Relaxed surfaces of Pr2PdSn6 (Cmmm)

Miller indices refer to the conventional cell with roughly a = 4.5 Å, b = 23.7 Å, c = 4.6 Å. A slab's termination, or an adsorbate's site, needn't be the most stable one. Unless it was free, the lattice is the bulk crystal's, which may come from another functional.

A (010) slab (1 Pd, 2 Pr and 6 Sn atoms), relaxed in r2SCAN with the first 4 atoms held:
9
Lattice="4.4341 0 0 0 4.5458 0 0 0 24.9526" pbc="T T F"
Sn 0 2.273 10.537
Pr 2.217 0 11.361
Sn 0 0 13.907
Sn 2.217 2.273 13.861
Pr 0 0 8.044
Sn 2.217 2.273 8.493
Pd 0 2.273 15.457
Sn 0 0 17.095
Sn 2.217 2.273 17.203

A (130) slab (3 Pd, 6 Pr and 18 Sn atoms), relaxed in r2SCAN:
27
Lattice="4.5458 0 0 0 13.6261 0 0 0 26.1789" pbc="T T F"
Sn 2.273 8.067 7.835
Sn 2.273 3.685 8.334
Sn 0 13.506 8.507
Pr 0 10.083 9.064
Pr 0 5.999 9.209
Pd 2.273 1.155 9.322
Sn 0 2.629 9.98
Sn 2.273 12.211 10.306
Sn 2.273 8.225 10.69
Sn 2.273 5.425 11.57
Sn 2.273 1.449 12.022
Sn 0 11.156 12.288
Pr 0 7.831 12.992
Pd 2.273 12.544 13.089
Pr 0 3.631 13.186
Sn 0 0.305 13.891
Sn 2.273 10.013 14.157
Sn 2.273 6.037 14.609
Sn 2.273 3.237 15.489
Sn 2.273 12.877 15.873
Sn 0 8.832 16.199
Pd 2.273 10.307 16.857
Pr 0 5.462 16.97
Pr 0 1.378 17.115
Sn 0 11.582 17.672
Sn 2.273 7.776 17.845
Sn 2.273 3.395 18.344

A (041) slab (3 Pd, 6 Pr and 18 Sn atoms), relaxed in r2SCAN:
27
Lattice="4.4341 0 0 -2.217 14.9696 0 0 0 24.794" pbc="T T F"
Sn 2.217 14.75 7.946
Sn 0 6.593 8.044
Sn 0 10.969 8.133
Pr 0 3.206 8.246
Pd 0 13.543 8.949
Sn 2.217 5.262 9.385
Pr 2.217 8.768 9.433
Sn 2.217 1.233 9.611
Sn 2.217 12.118 9.802
Sn 0 2.689 11.428
Pr 0 6.092 11.642
Sn 0 13.656 11.682
Sn 0 9.619 11.75
Pd 2.217 1.38 12.397
Sn 2.217 8.112 13.044
Sn 2.217 4.074 13.112
Pr 2.217 11.638 13.152
Sn 0 0.072 13.366
Sn 0 5.612 14.992
Sn 2.217 1.528 15.183
Pr 0 8.962 15.36
Sn 0 12.468 15.409
Pd 2.217 4.187 15.845
Pr 2.217 14.525 16.548
Sn 2.217 6.761 16.661
Sn 0 2.98 16.848
Sn 2.217 11.137 16.75

A (131) slab (8 Pd, 16 Pr and 48 Sn atoms), relaxed in r2SCAN:
72
Lattice="6.3502 0 0 2.9382 25.6204 0 0 0 27.3469" pbc="T T F"
Pd 6.349 0.885 8.238
Sn 4.669 24.589 8.695
Sn 7.587 24.586 8.735
Sn 1.567 8.167 8.839
Sn 6.319 11.983 8.837
Sn 6.217 20.861 8.755
Sn 3.027 12.029 8.852
Pr 4.688 9.024 9.225
Pr 2.977 21.688 9.153
Pr 3.048 5.095 9.429
Pr 7.692 17.776 9.439
Sn 6.233 5.967 9.522
Sn 4.522 18.677 9.483
Sn 1.68 2.042 9.884
Sn 4.679 2.079 9.89
Sn 6.226 14.739 9.887
Sn 3.035 14.786 9.934
Pd 6.111 25.53 10.947
Pd 1.468 12.727 11.129
Sn 4.531 23.4 11.502
Sn 7.748 23.443 11.548
Sn 6.244 10.611 11.619
Sn 3.118 10.663 11.64
Sn 4.716 7.028 11.842
Sn 3.008 19.777 11.806
Pr 6.156 20.513 12.068
Pr 6.359 3.908 12.201
Pr 1.518 7.745 12.157
Pr 4.653 16.693 12.218
Sn 3.185 4.621 12.574
Sn 7.825 17.394 12.598
Sn 1.563 1.02 12.805
Sn 4.854 0.961 12.779
Sn 3.154 13.802 12.903
Sn 6.204 13.869 12.916
Pd 3.018 24.426 13.618
Pd 4.723 11.645 13.729
Sn 7.887 22.202 14.431
Sn 4.587 22.269 14.444
Sn 3.239 9.431 14.542
Sn 6.298 9.489 14.568
Sn 6.265 18.677 14.749
Sn 1.617 5.83 14.773
Pr 4.794 6.543 15.146
Pr 3.088 19.378 15.129
Pr 3.284 2.706 15.19
Pr 7.934 15.558 15.279
Sn 6.437 3.423 15.505
Sn 4.733 16.294 15.541
Sn 4.623 25.408 15.707
Sn 7.847 25.46 15.728
Sn 6.342 12.629 15.799
Sn 3.209 12.672 15.845
Pd 6.273 23.344 16.218
Pd 1.629 10.541 16.4
Sn 4.705 21.285 17.413
Sn 3.122 8.408 17.463
Sn 6.473 8.372 17.457
Sn 7.864 21.332 17.46
Sn 4.919 4.484 17.825
Pr 1.754 5.356 17.918
Sn 3.218 17.394 17.864
Pr 6.399 18.295 17.908
Pr 6.465 1.427 18.122
Pr 4.764 14.383 18.194
Sn 3.235 2.284 18.508
Sn 4.713 24.042 18.495
Sn 7.771 24.089 18.51
Sn 6.504 11.485 18.612
Sn 7.873 15.21 18.592
Sn 3.071 11.482 18.652
Pd 4.803 9.566 19.109

A (151) slab (4 Pd, 8 Pr and 24 Sn atoms), relaxed in r2SCAN:
36
Lattice="6.3502 0 0 1.3901 14.2969 0 0 0 24.3339" pbc="T T F"
Sn 1.448 5.577 7.83
Sn 4.639 5.606 7.846
Pr 2.881 8.682 7.982
Sn 1.405 11.851 7.974
Pd 3.062 3.411 8.329
Sn 6.067 9.559 8.283
Pr 4.53 12.609 8.523
Sn 1.398 1.326 8.633
Sn 4.779 1.341 8.618
Sn 4.668 4.001 10.432
Sn 1.492 4.047 10.453
Pr 6.215 7.033 10.495
Sn 4.544 10.185 10.746
Pd 6.275 1.838 10.992
Sn 3.045 7.652 10.982
Sn 6.144 13.849 11.119
Pr 1.359 10.846 11.156
Sn 2.877 13.866 11.167
Sn 1.61 2.193 13.167
Sn 4.693 2.209 13.215
Pr 3.128 5.212 13.178
Pd 4.561 14.221 13.342
Sn 1.442 8.407 13.352
Sn 6.292 5.873 13.588
Pr 4.621 9.026 13.839
Sn 2.994 12.012 13.881
Sn 6.169 12.058 13.902
Sn 1.698 0.436 15.701
Sn 4.668 0.421 15.716
Pr 6.306 3.45 15.811
Pd 1.425 12.647 16.005
Sn 4.769 6.5 16.051
Sn 3.081 4.208 16.36
Pr 1.605 7.377 16.352
Sn 3.038 10.482 16.504
Sn 6.197 10.452 16.488

A (110) slab (3 Pd, 6 Pr and 18 Sn atoms), relaxed in r2SCAN with the first 9 atoms held:
27
Lattice="4.5458 0 0 0 12.0974 0 0 0 28.0195" pbc="T T F"
Sn 0 10.108 12.139
Pd 2.273 11.691 12.434
Sn 0 1.177 12.729
Sn 2.273 4.489 13.347
Pr 0 7.199 13.852
Sn 2.273 9.657 14.31
Sn 2.273 0.815 14.917
Pr 0 3.273 15.375
Sn 2.273 5.984 15.88
Sn 0 10.987 7.867
Pd 2.273 0.314 8.334
Sn 0 1.817 8.381
Sn 2.273 5.626 8.927
Pr 0 7.962 9.382
Sn 2.273 10.338 10.014
Sn 2.273 1.683 10.607
Pr 0 4.131 10.893
Sn 2.273 6.797 11.536
Sn 0 9.236 16.616
Pd 2.273 10.884 16.713
Sn 0 0.323 17.199
Sn 2.273 3.668 17.666
Pr 0 6.366 18.338
Sn 2.273 9.03 18.772
Sn 2.273 11.92 19.319
Pr 0 2.43 19.71
Sn 2.273 4.742 20.29

A (150) slab (4 Pd, 8 Pr and 24 Sn atoms), relaxed in r2SCAN:
36
Lattice="4.5458 0 0 0 16.2577 0 0 0 27.7142" pbc="T T F"
Pr 0 13.24 8.003
Sn 0 0.418 8.074
Sn 2.273 4.129 8.744
Sn 2.273 11.208 8.775
Sn 2.273 8.347 9.059
Pd 2.273 1.464 9.169
Sn 2.273 15.025 9.541
Pr 0 6.167 10.112
Sn 0 2.75 10.153
Pr 0 10.217 10.881
Sn 0 13.598 11.226
Sn 2.273 1.185 11.886
Sn 2.273 8.052 11.988
Sn 2.273 5.112 12.271
Pd 2.273 14.722 12.323
Sn 2.273 11.956 12.634
Sn 0 15.927 13.419
Pr 0 3.066 13.529
Pr 0 7.145 14.186
Sn 0 10.542 14.295
Sn 2.273 14.513 15.08
Sn 2.273 5.099 15.443
Pd 2.273 11.747 15.391
Sn 2.273 2.159 15.726
Sn 2.273 9.027 15.829
Sn 0 12.871 16.488
Pr 0 16.252 16.833
Pr 0 4.044 17.602
Sn 0 7.461 17.561
Sn 2.273 11.444 18.173
Pd 2.273 8.747 18.545
Sn 2.273 1.865 18.655
Sn 2.273 15.261 18.939
Sn 2.273 6.082 18.971
Sn 0 9.793 19.64
Pr 0 13.229 19.711

A (061) slab (4 Pd, 8 Pr and 24 Sn atoms), relaxed in r2SCAN with the first 15 atoms held:
36
Lattice="4.4341 0 0 -2.217 18.0944 0 0 0 27.9937" pbc="T T F"
Pr 2.217 8.511 11.641
Sn 2.217 17.47 11.742
Sn 2.217 4.986 12.225
Sn 0 13.61 12.71
Pd 0 16.381 12.99
Sn 2.217 1.058 13.271
Sn 0 9.683 13.755
Sn 2.217 15.293 14.238
Pr 0 6.157 14.34
Pr 2.217 11.937 14.629
Sn 0 2.801 14.73
Sn 2.217 8.412 15.213
Sn 0 17.036 15.698
Pd 2.217 1.713 15.978
Sn 2.217 4.484 16.258
Sn 0 2.606 7.663
Pr 2.216 17.347 8.525
Pr 2.217 4.766 8.827
Sn 2.216 13.952 8.87
Sn 2.217 1.493 9.209
Sn 0 10.318 9.764
Pd 0 12.988 10.06
Sn 0.001 15.727 10.278
Sn 0.001 6.234 10.681
Sn 2.217 11.776 11.235
Pr 0 2.694 11.351
Sn 0 13.152 16.712
Pr 0 9.69 17.355
Sn -0.001 0.658 17.462
Pr 2.218 15.396 17.454
Sn 0.001 6.396 17.705
Sn 2.217 12.087 18.268
Sn 2.217 2.402 18.666
Pd 2.218 5.13 18.881
Sn 2.217 7.788 19.203
Sn 0.001 4.312 20.123

A (111) slab (8 Pd, 16 Pr and 48 Sn atoms), relaxed in r2SCAN:
72
Lattice="6.3502 0 0 3.0961 23.9959 0 0 0 28.1449" pbc="T T F"
Pd 6.327 0.264 8.288
Sn 6.369 5.509 8.414
Sn 7.909 17.357 8.387
Pr 3.149 4.563 8.48
Pr 4.695 16.394 8.517
Sn 4.797 22.53 9.206
Sn 7.717 22.517 9.219
Sn 3.163 10.734 9.309
Sn 6.236 10.733 9.305
Sn 1.655 1.79 9.612
Sn 4.673 1.811 9.618
Sn 3.098 13.646 9.678
Sn 6.293 13.664 9.682
Sn 6.229 18.987 10.019
Sn 4.677 7.087 10.082
Pr 1.512 7.914 10.327
Pr 3.058 19.777 10.294
Pd 6.263 23.979 11.161
Pd 4.719 11.984 11.348
Pr 6.349 4.157 11.461
Pr 7.893 16.093 11.475
Sn 3.193 4.947 11.611
Sn 4.739 16.886 11.637
Sn 4.677 22.046 12.209
Sn 7.925 22.129 12.232
Sn 3.119 10.066 12.33
Sn 6.39 10.141 12.345
Sn 1.577 1.523 12.69
Sn 4.832 1.458 12.7
Sn 3.118 13.533 12.806
Sn 6.382 13.478 12.82
Sn 1.608 6.653 13.39
Sn 3.157 18.636 13.376
Pr 6.338 19.398 13.397
Pr 4.789 7.42 13.469
Pd 3.183 23.566 14.008
Pd 1.619 11.588 14.137
Pr 3.268 3.738 14.676
Pr 4.814 15.756 14.748
Sn 6.448 4.505 14.755
Sn 7.995 16.519 14.769
Sn 8.035 21.621 15.339
Sn 4.771 21.676 15.325
Sn 3.224 9.7 15.445
Sn 6.479 9.635 15.454
Sn 1.667 1.017 15.8
Sn 4.937 1.092 15.815
Sn 3.227 13.025 15.913
Sn 6.475 13.108 15.936
Sn 4.863 6.211 16.533
Sn 6.413 18.268 16.508
Pr 1.707 7.001 16.684
Pr 3.26 19.062 16.67
Pd 6.434 23.17 16.796
Pd 4.889 11.176 16.984
Pr 6.544 3.244 17.818
Pr 8.095 15.378 17.851
Sn 3.379 4.071 18.063
Sn 4.923 16.168 18.126
Sn 3.383 9.348 18.527
Sn 6.401 9.368 18.533
Sn 4.859 21.49 18.463
Sn 8.054 21.508 18.467
Sn 1.82 0.425 18.84
Sn 4.894 0.424 18.836
Sn 3.436 12.637 18.926
Sn 6.356 12.624 18.939
Pr 6.458 18.76 19.628
Sn 1.687 5.649 19.731
Pr 4.907 6.595 19.665
Sn 3.243 17.797 19.758
Pd 1.729 10.894 19.857

A (170) slab (4 Pd, 8 Pr and 24 Sn atoms), relaxed in r2SCAN with the first 14 atoms held:
36
Lattice="4.5458 0 0 0 19.552 0 0 0 26.8792" pbc="T T F"
Sn 2.273 11.244 11.172
Pr 0 6.047 11.68
Sn 2.273 1.007 12.393
Pd 2.273 17.792 12.427
Sn 2.273 15.025 12.461
Pr 0 9.985 13.174
Sn 2.273 4.788 13.682
Sn 0 18.772 13.705
Sn 0 13.293 13.846
Sn 2.273 7.725 13.869
Pr 0 2.528 14.377
Pd 2.273 14.273 15.124
Sn 2.273 17.04 15.09
Sn 2.273 11.506 15.158
Pr 0 16.914 7.96
Sn 2.273 11.911 8.295
Sn 2.273 14.789 8.406
Sn 0 0.799 8.53
Pr 0 9.785 9.136
Pd 2.273 1.668 9.746
Sn 2.273 18.482 9.712
Sn 2.273 4.376 9.778
Pr 0 13.563 10.381
Sn 0 2.782 10.944
Sn 2.273 8.308 10.899
Sn 0 16.809 11.187
Pr 0 6.34 15.86
Sn 2.273 1.165 16.263
Sn 2.273 4.022 16.54
Sn 0 9.62 16.494
Sn 0 15.188 16.543
Pr 0 18.594 16.896
Sn 2.273 8.087 17.777
Pd 2.273 10.765 17.759
Sn 2.273 13.506 17.806
Sn 0 11.446 19.015

A (101) slab (7 Pd, 14 Pr and 42 Sn atoms), relaxed in r2SCAN:
63
Lattice="6.3502 0 0 0 23.7851 0 0 0 25.0823" pbc="T T F"
Sn 4.778 6.792 7.696
Sn 4.778 16.993 7.696
Sn 1.579 1.473 7.925
Sn 4.668 1.478 7.903
Pr 1.576 7.686 7.9
Pr 1.576 16.099 7.9
Sn 1.579 22.312 7.925
Sn 4.668 22.307 7.903
Pd 4.751 11.893 8.214
Sn 3.12 4.998 9.2
Sn 3.12 18.787 9.2
Pr 6.291 4.16 9.316
Pr 6.291 19.625 9.316
Sn 3.109 10.24 9.409
Sn 0.115 10.295 9.39
Sn 0.115 13.49 9.39
Sn 3.109 13.545 9.409
Pd 3.138 0 9.822
Pr 4.818 7.716 10.886
Pr 4.818 16.069 10.886
Sn 4.841 1.683 10.993
Sn 1.548 1.796 10.987
Sn 1.654 6.927 10.972
Sn 1.654 16.858 10.972
Sn 1.548 21.99 10.987
Sn 4.841 22.102 10.993
Pd 1.63 11.893 11.151
Pd 0.079 0 12.541
Pr 3.254 4.248 12.541
Sn 0.079 4.997 12.541
Sn 0.079 10.148 12.541
Sn 3.254 10.194 12.541
Sn 0.079 13.637 12.541
Sn 3.254 13.591 12.541
Sn 0.079 18.788 12.541
Pr 3.254 19.537 12.541
Pd 4.878 11.893 13.932
Sn 1.667 1.683 14.089
Sn 4.96 1.796 14.095
Sn 4.854 6.927 14.11
Sn 4.854 16.858 14.11
Sn 4.96 21.99 14.095
Sn 1.667 22.102 14.089
Pr 1.69 7.716 14.196
Pr 1.69 16.069 14.196
Pd 3.37 0 15.26
Sn 3.399 10.24 15.673
Sn 0.043 10.295 15.692
Sn 0.043 13.49 15.692
Sn 3.399 13.545 15.673
Pr 0.217 4.16 15.767
Pr 0.217 19.625 15.767
Sn 3.388 4.998 15.882
Sn 3.388 18.787 15.882
Pd 1.757 11.893 16.868
Sn 1.84 1.478 17.179
Sn 4.929 1.473 17.158
Pr 4.932 7.686 17.183
Pr 4.932 16.099 17.183
Sn 1.84 22.307 17.179
Sn 4.929 22.312 17.158
Sn 1.73 6.792 17.387
Sn 1.73 16.993 17.387
